Relaxed structures from a DFT study of interstitial C near the interface of SiO2 on 4H-SiC(1-100)

They can include metastable forms and reference structures, such as a clean host or a free molecule. Learned potentials proposed many of the starting structures, and made any amorphous part.

A periodic cell (C161H8O138Si224), relaxed in HSE06:
531
Lattice="12.3112 10.0772 0 -12.3112 10.0772 0 -0.1149 0.7693 25.09" pbc="T T T"
Si -4.688 5.165 0.191
Si 4.531 5.276 0.188
C -4.544 7.071 0.205
C 7.768 7.068 0.215
C -7.701 7.189 0.164
C 4.611 7.189 0.169
H -9.273 10.021 0.184
H 3.041 10.024 0.191
Si -4.685 15.241 0.204
Si 4.527 15.353 0.185
Si 1.481 5.29 0.323
C 1.494 7.181 0.25
Si 1.478 15.365 0.333
C 1.491 17.255 0.255
Si -1.566 5.141 0.359
C -1.567 7.034 0.376
Si -1.565 15.217 0.38
C -1.568 17.109 0.388
Si 3.029 2.781 1.127
C -3.162 4.536 1.135
Si -9.252 7.757 1.141
Si -6.142 7.768 1.062
Si 3.06 7.757 1.143
Si 6.168 7.766 1.07
Si 3.028 12.858 1.134
C 6.075 14.65 1.058
C -6.234 14.651 1.067
Si -0.018 2.643 1.164
Si -3.129 2.691 1.238
C -0.014 4.53 1.174
C 3.037 4.674 1.192
Si -3.095 7.754 1.207
Si -0.029 7.756 1.194
Si 9.214 7.751 1.22
C -9.266 9.625 1.208
C -0.073 9.635 1.211
C 3.047 9.625 1.214
C 6.169 9.649 1.18
C 9.191 9.646 1.201
C -6.139 9.651 1.173
C -3.115 9.65 1.195
Si -0.015 12.722 1.178
Si -6.212 12.765 1.152
Si -3.125 12.77 1.246
Si 6.097 12.764 1.152
C -3.162 14.615 1.154
C -0.012 14.608 1.196
C 3.035 14.751 1.197
Si -0.03 17.831 1.201
C -0.078 19.709 1.209
C 1.528 2.081 2.029
Si -10.811 10.265 2.048
Si -7.716 10.275 2.03
Si 4.595 10.275 2.038
C -7.759 12.174 2.008
C 1.531 12.159 2.043
C 4.551 12.173 2.015
C -1.57 2.075 2.077
Si -4.643 10.264 2.101
Si -1.586 10.26 2.11
Si 1.503 10.267 2.055
Si 7.664 10.261 2.108
Si 10.722 10.258 2.109
C -4.676 12.16 2.08
C -1.567 12.154 2.088
C 7.632 12.157 2.079
Si -6.202 5.212 2.879
Si -3.135 5.207 2.918
Si -0.035 5.196 2.943
Si 6.109 5.211 2.888
C -6.161 7.112 2.858
C 3.055 7.133 2.93
C 6.148 7.111 2.868
Si -3.137 15.284 2.939
C 3.054 17.21 2.928
Si 3.044 5.245 2.954
C -3.103 7.103 2.954
C -0.025 7.097 2.95
Si -0.032 15.273 2.966
Si 3.044 15.323 2.958
C -3.108 17.179 2.969
C -0.029 17.172 2.958
Si -1.574 2.699 3.834
Si 1.509 2.7 3.809
C -4.67 4.588 3.803
C -1.589 4.587 3.813
C 1.5 4.59 3.826
C 4.585 4.594 3.812
Si -7.706 7.747 3.787
Si -4.646 7.731 3.814
Si -1.564 7.728 3.841
Si 1.514 7.743 3.831
Si 4.604 7.746 3.796
Si 7.659 7.728 3.83
C -10.814 9.628 3.824
C -7.714 9.634 3.808
C 1.502 9.631 3.832
C 4.595 9.634 3.818
Si -7.741 12.779 3.8
Si -4.661 12.779 3.839
Si -1.571 12.777 3.848
Si 1.514 12.778 3.824
Si 4.57 12.781 3.805
Si 7.649 12.777 3.835
C -4.675 14.667 3.825
C -1.59 14.663 3.836
C 4.585 14.671 3.809
Si -1.567 17.803 3.85
Si 1.512 17.818 3.831
C -4.64 9.619 3.852
C -1.575 9.617 3.863
C 7.665 9.616 3.862
C 10.733 9.614 3.863
C 1.511 14.667 3.85
Si -0.033 0.179 4.722
C -0.034 2.076 4.702
Si -9.265 10.252 4.696
Si -6.186 10.258 4.709
Si -3.108 10.257 4.739
Si -0.031 10.258 4.727
Si 3.049 10.256 4.708
Si 6.122 10.256 4.721
Si 9.201 10.253 4.741
C -9.273 12.147 4.686
C 6.11 12.15 4.697
C -6.198 12.152 4.69
C -3.113 12.154 4.727
C -0.029 12.154 4.715
C 3.044 12.152 4.706
C 9.197 12.151 4.717
Si -4.657 5.22 5.583
Si -1.584 5.222 5.589
Si 1.486 5.22 5.59
Si 4.576 5.218 5.59
C -7.713 7.116 5.572
C -4.642 7.11 5.587
C -1.568 7.113 5.61
C 1.509 7.116 5.613
C 4.595 7.116 5.585
C 7.658 7.109 5.609
Si -4.672 15.294 5.614
Si -1.587 15.298 5.615
Si 1.501 15.296 5.621
Si 4.586 15.299 5.584
C -1.573 17.187 5.621
C 1.506 17.188 5.611
C 3.019 4.585 6.447
Si -0.043 2.701 6.471
C -3.114 4.591 6.475
C -0.056 4.592 6.484
Si -6.175 7.736 6.468
Si -3.107 7.743 6.488
Si -0.034 7.741 6.501
Si 3.057 7.738 6.491
Si 6.125 7.732 6.494
C -9.272 9.611 6.469
C -6.173 9.616 6.473
C -3.1 9.631 6.506
C -0.031 9.629 6.5
C 3.046 9.626 6.489
C 6.128 9.622 6.496
C 9.208 9.626 6.509
Si -9.273 12.764 6.456
Si -6.2 12.764 6.462
Si -3.111 12.779 6.502
Si -0.038 12.781 6.485
Si 3.041 12.778 6.474
Si 6.121 12.776 6.461
Si 9.204 12.779 6.487
C -6.215 14.658 6.502
C -3.125 14.669 6.509
C -0.049 14.668 6.501
C 3.05 14.668 6.496
C 6.117 14.663 6.463
Si -3.111 17.815 6.501
Si -0.036 17.813 6.504
Si 3.055 17.807 6.479
C -0.037 19.7 6.494
C 1.486 2.07 7.335
Si -7.724 10.231 7.331
C -7.728 12.097 7.282
C 4.586 12.147 7.332
C -1.568 2.084 7.385
Si -10.808 10.25 7.366
Si -4.644 10.263 7.372
Si -1.562 10.267 7.394
Si 1.504 10.264 7.375
Si 4.588 10.251 7.367
Si 7.669 10.261 7.376
Si 10.748 10.263 7.393
C -4.656 12.16 7.361
C -1.564 12.165 7.396
C 1.494 12.156 7.358
C 7.661 12.154 7.352
Si 2.976 5.204 8.212
C -6.164 7.112 8.237
Si 6.12 15.301 8.227
Si -3.113 5.231 8.251
Si -0.075 5.223 8.265
C -3.102 7.123 8.262
C -0.041 7.119 8.285
C 3.058 7.106 8.283
C 6.137 7.1 8.275
Si -6.249 15.276 8.288
Si -3.128 15.307 8.291
Si -0.056 15.299 8.28
Si 3.053 15.299 8.279
C -3.107 17.197 8.281
C -0.044 17.186 8.286
C 3.063 17.189 8.266
C 4.44 4.479 9.041
Si -7.758 12.706 9.04
Si 1.474 2.675 9.104
C -4.659 4.598 9.088
C 1.453 4.58 9.13
Si -7.683 7.731 9.134
Si -4.638 7.753 9.144
Si 1.51 7.754 9.145
C -10.822 9.603 9.138
C -7.709 9.61 9.107
C -4.632 9.637 9.14
C 4.599 9.603 9.142
Si -4.662 12.786 9.135
Si 1.486 12.777 9.124
Si 4.593 12.787 9.078
Si 7.663 12.79 9.116
C 1.487 14.666 9.148
Si 1.509 17.807 9.144
Si -1.566 2.713 9.171
C -1.601 4.607 9.195
Si 4.626 7.71 9.167
Si -1.583 7.754 9.176
Si 7.677 7.752 9.164
C -1.552 9.641 9.171
C 1.502 9.637 9.155
C 7.681 9.637 9.15
C 10.754 9.636 9.171
Si -1.561 12.791 9.182
C -4.689 14.683 9.178
C -1.589 14.684 9.213
C 4.608 14.673 9.162
Si -1.579 17.826 9.184
C -9.298 12.046 9.848
C 3.054 12.128 9.909
Si -9.264 10.195 9.982
Si 3.06 10.235 10.008
Si -6.181 10.283 9.99
Si -3.094 10.277 10.037
Si 6.136 10.281 9.995
Si 9.223 10.281 10.044
C -6.206 12.17 9.966
C -3.115 12.158 10.008
C 6.11 12.158 9.954
C 9.194 12.163 10.014
C -0.026 2.092 10.078
Si -0.024 10.277 10.081
C -0.014 12.18 10.104
Si -0.02 20.343 10.071
C 4.279 4.245 10.545
Si -4.661 5.244 10.83
Si 1.447 5.271 10.876
C -7.635 7.117 10.919
C -4.626 7.141 10.926
C 1.527 7.154 10.924
Si 1.496 15.317 10.914
Si -4.591 15.352 10.936
C 1.53 17.205 10.926
Si -1.602 5.267 10.995
C -1.597 7.16 10.982
C 4.73 7.2 11.022
C 7.709 7.175 10.962
Si -1.552 15.338 11.014
Si 4.656 15.305 10.97
C -1.581 17.235 10.992
Si 4.971 5.459 11.535
Si -9.159 12.8 11.495
C 3.027 4.619 11.627
Si 3.042 12.788 11.603
C -6.165 9.687 11.746
Si 6.081 12.767 11.707
Si -6.27 12.863 11.72
C 3.045 14.672 11.734
C -3.189 4.581 11.768
Si 3.107 7.737 11.788
Si -6.129 7.817 11.818
Si -0.031 7.777 11.799
C -9.22 9.57 11.774
C 3.081 9.595 11.798
C -3.083 9.702 11.825
C 6.172 9.75 11.78
C 9.246 9.719 11.841
Si -3.087 12.758 11.774
Si 9.229 12.783 11.782
C -3.102 14.642 11.821
C 6.215 14.638 11.843
Si -0.01 17.849 11.805
Si 3.124 17.782 11.762
Si 0.02 2.757 11.881
C -0.054 4.659 11.892
Si -3.136 7.83 11.863
Si 6.245 7.916 11.874
C -0.014 9.636 11.881
Si -0.006 12.836 11.919
C -0.02 14.731 11.928
Si -3.099 17.924 11.882
C 0.002 19.713 11.872
C -5.877 14.703 12.164
C 1.663 2.077 12.572
Si -7.705 10.297 12.632
Si -4.659 10.352 12.644
C 1.622 12.141 12.648
C -7.775 12.182 12.59
C -4.694 12.219 12.623
C 4.523 12.192 12.584
C 7.626 12.232 12.636
C -1.546 2.11 12.691
Si 1.57 10.24 12.689
Si -10.714 10.255 12.659
Si 4.602 10.313 12.654
Si 7.69 10.376 12.686
C -1.566 12.166 12.704
Si -1.547 10.299 12.785
Si 10.795 10.318 12.779
O -3.61 4.967 13.119
O 3.266 6.947 13.241
O -3.343 14.932 13.237
O 3.294 17.012 13.214
O -0.07 7.103 13.294
O -0.066 17.186 13.304
Si 2.994 5.348 13.403
O -5.919 7.518 13.446
Si 2.998 15.427 13.435
O -3.337 7.583 13.495
O 6.416 7.567 13.495
Si 7.161 14.551 13.503
O -3.318 17.649 13.509
Si 0.067 5.505 13.575
Si 0.095 15.593 13.617
H -1.602 2.504 13.714
H -1.648 12.561 13.725
Si -4.868 14.474 13.698
O 2.122 2.564 13.863
O 2.127 12.621 13.927
O -4.843 12.848 13.935
O 7.332 12.944 13.869
H -7.674 9.83 14.032
O 1.565 5.217 14.099
H 4.64 9.85 14.055
Si -8.563 12.868 14.081
Si 3.766 12.878 14.114
O -4.697 9.748 14.161
O 1.735 9.723 14.215
O -10.553 9.763 14.199
O 7.666 9.761 14.199
O 1.578 15.343 14.186
O 4.015 4.427 14.262
Si -4.652 8.124 14.316
O 4.008 14.499 14.313
Si 7.708 8.136 14.36
O -1.484 9.841 14.36
O 10.848 9.857 14.352
O -5.685 5.141 14.836
O -0.9 5.097 14.799
O -0.892 15.176 14.821
O -5.395 15.18 15.02
O -8.152 12.202 15.467
O 4.197 12.184 15.479
Si -10.512 9.039 15.638
O 2.789 7.747 15.745
Si 1.765 9.011 15.662
O 2.832 17.859 15.722
O 7.716 7.849 15.95
O -4.656 7.853 15.911
Si -1.124 9.425 15.888
O 0.277 18.633 15.933
Si -1.077 19.528 15.875
O 0.24 8.539 15.954
Si -0.948 4.708 16.369
O 5.086 6.417 16.377
Si -0.997 14.756 16.374
Si -6.156 15.272 16.444
Si 6.114 15.257 16.364
O -1.264 3.126 16.468
O -7.211 6.441 16.464
O -1.295 13.168 16.453
O -2.352 8.686 16.599
O -2.304 18.809 16.61
O -9.996 10.128 16.733
O 2.296 10.107 16.74
Si 4.01 7.534 16.805
Si -8.3 7.562 16.824
O -0.797 10.699 16.804
O 11.58 10.735 16.768
Si -8.1 12.947 16.899
Si 4.191 12.938 16.911
O -6.794 13.87 16.921
O 5.471 13.896 16.953
O -2.267 15.491 17.037
O 2.99 3.907 17.109
O 0.481 4.963 17.127
O -2.157 5.475 17.095
O 4.64 9.037 17.056
O -7.658 9.056 17.09
O 2.936 13.941 17.092
O -4.859 5.258 17.214
Si -3.805 8.369 17.228
O 0.408 15.008 17.182
Si 8.573 8.386 17.26
Si -0.572 2.061 17.468
Si -0.618 12.115 17.476
O -4.996 15.465 17.511
O 0.972 2.465 17.71
Si -8.694 10.18 17.707
Si 3.611 10.158 17.697
O 0.93 12.506 17.717
Si 1.562 3.967 17.839
Si 1.519 14.009 17.847
O -8.105 11.678 17.909
O 4.188 11.659 17.912
Si -3.503 5.542 17.991
O -4.522 9.652 17.967
O 7.811 9.653 17.978
Si -3.511 15.643 18.064
O 3.315 7.103 18.207
O 3.265 17.224 18.205
O -3.648 7.148 18.317
O -3.524 17.262 18.361
O -1.236 2.133 18.928
O -1.276 12.227 18.939
O -3.429 4.379 19.137
O -9.101 9.633 19.178
O 3.223 9.598 19.166
O -3.373 14.461 19.184
O 1.823 4.366 19.378
O 1.818 14.407 19.38
Si 3.359 8.023 19.544
Si -8.968 8.054 19.546
Si -4.291 10.219 19.504
Si 8.024 10.223 19.517
O -2.723 9.802 19.642
O 9.594 9.819 19.661
O -4.415 11.881 19.785
O 7.889 11.882 19.789
O -7.495 7.799 20.147
O 4.824 7.783 20.165
Si -3.742 13.339 20.331
Si 8.561 13.348 20.308
O 2.088 7.632 20.434
O -0.608 8.181 20.355
O -0.605 18.269 20.367
Si -1.017 2.181 20.531
O -5.301 9.334 20.472
O 7.013 9.331 20.477
Si -1.029 12.252 20.54
O 2.088 17.734 20.455
Si -1.634 9.39 20.757
Si -1.631 19.475 20.774
Si 1.218 4.362 20.875
Si 1.211 14.431 20.876
O 0.209 3.108 21.009
O 0.193 13.185 21.018
O 0.415 15.84 21.046
O -2.396 2.822 21.074
O 0.409 5.761 21.06
Si 0.627 7.368 21.063
Si -6.206 8.088 21.07
Si 6.115 8.083 21.082
O -0.771 10.735 21.052
O 11.535 10.748 21.073
O -2.405 12.87 21.115
Si 0.627 17.448 21.07
O -5.384 6.696 21.248
O 6.941 6.694 21.261
O -4.527 14.272 21.442
O 7.787 14.28 21.426
O 2.443 4.161 21.95
O -2.62 8.982 21.961
O 9.692 8.976 21.972
O 2.431 14.231 21.957
Si -4.517 5.663 22.164
Si -4.51 15.733 22.178
O -3.078 6.439 22.354
O -3.07 16.507 22.369
O -6.829 8.361 22.53
O 5.494 8.361 22.541
O 0.645 7.913 22.57
O 0.64 17.974 22.584
Si -2.933 7.897 23.08
O -9.376 8.981 23.144
O 2.941 8.977 23.14
Si -2.93 17.967 23.091
Si 2.747 4.514 23.5
Si 2.735 14.587 23.506
Si -7.836 8.936 23.628
Si 4.478 8.934 23.633
O -5 5.476 23.714
Si 1.412 8.797 23.66
O -11.553 10.297 23.705
O 0.767 10.305 23.707
O -4.994 15.549 23.728
Si 1.407 18.869 23.665
O 4.096 5.421 23.768
O -7.34 10.497 23.758
O 4.965 10.497 23.764
O 4.083 15.498 23.768
O 1.462 5.424 23.915
O -4.304 8.241 23.924
O 8.01 8.236 23.934
O -1.816 10.947 23.916
O 10.486 10.938 23.918
O -4.66 10.979 23.881
O 7.643 10.97 23.885
O 1.449 15.493 23.927
H -1.636 5.5 24.037
O -1.659 8.113 24.062
H -1.633 15.571 24.059
O -1.658 18.186 24.075
Si -0.336 1.029 24.584
O 2.859 3.266 24.571
Si -0.328 11.113 24.587
Si -6.135 11.195 24.573
Si 6.171 11.192 24.579
Si -3.239 11.285 24.623
Si 9.064 11.277 24.626
O 2.856 13.34 24.579
O -0.1 2.646 24.778
O -0.094 12.729 24.789
O -6.347 12.802 24.763
O 5.959 12.799 24.765
O -3.227 12.904 24.835
O 9.074 12.897 24.83
